Relaxed structures from a DFT study of the reaction Si-H* + Hf(NEtMe)4 → Si-NEtMe* + HfH(NEtMe)3 (ligand's swap with surface hydrogen) on Si(100)-(2×1), with one H on each dimer atom

They can include metastable forms and reference structures, such as a clean host or a free molecule. Learned potentials proposed many of the starting structures, and made any amorphous part.

A molecule (C9H25HfN3), relaxed in r2SCAN+rVV10:
38
C9H25HfN3
H 0.759 -0.966 -2.329
Hf 0.169 -0.209 -0.718
C -0.193 -3.271 -0.142
C -1.448 -2.582 0.369
N -1.422 -1.151 0.131
C -2.637 -0.509 0.594
H -0.078 -3.135 -1.221
H 0.705 -2.88 0.347
H -0.23 -4.342 0.057
H -1.563 -2.781 1.447
H -2.332 -3.026 -0.116
H -2.593 0.568 0.423
H -3.526 -0.901 0.077
H -2.791 -0.669 1.67
C -1.898 1.002 -2.728
C -1.311 2.167 -1.946
N -0.274 1.748 -1.019
C 0.323 2.885 -0.346
H -2.36 0.263 -2.066
H -1.128 0.498 -3.319
H -2.672 1.349 -3.412
H -0.899 2.905 -2.652
H -2.116 2.687 -1.4
H 1.091 2.557 0.356
H -0.426 3.455 0.221
H 0.786 3.58 -1.062
C 2.015 0.398 2.966
C 1.875 -0.714 1.931
N 1.708 -0.234 0.574
C 2.897 0.369 -0.005
H 2.11 -0.022 3.969
H 1.137 1.047 2.946
H 2.898 1.013 2.782
H 1.003 -1.324 2.183
H 2.754 -1.376 1.986
H 3.74 -0.333 -0.025
H 3.219 1.276 0.523
H 2.706 0.661 -1.048
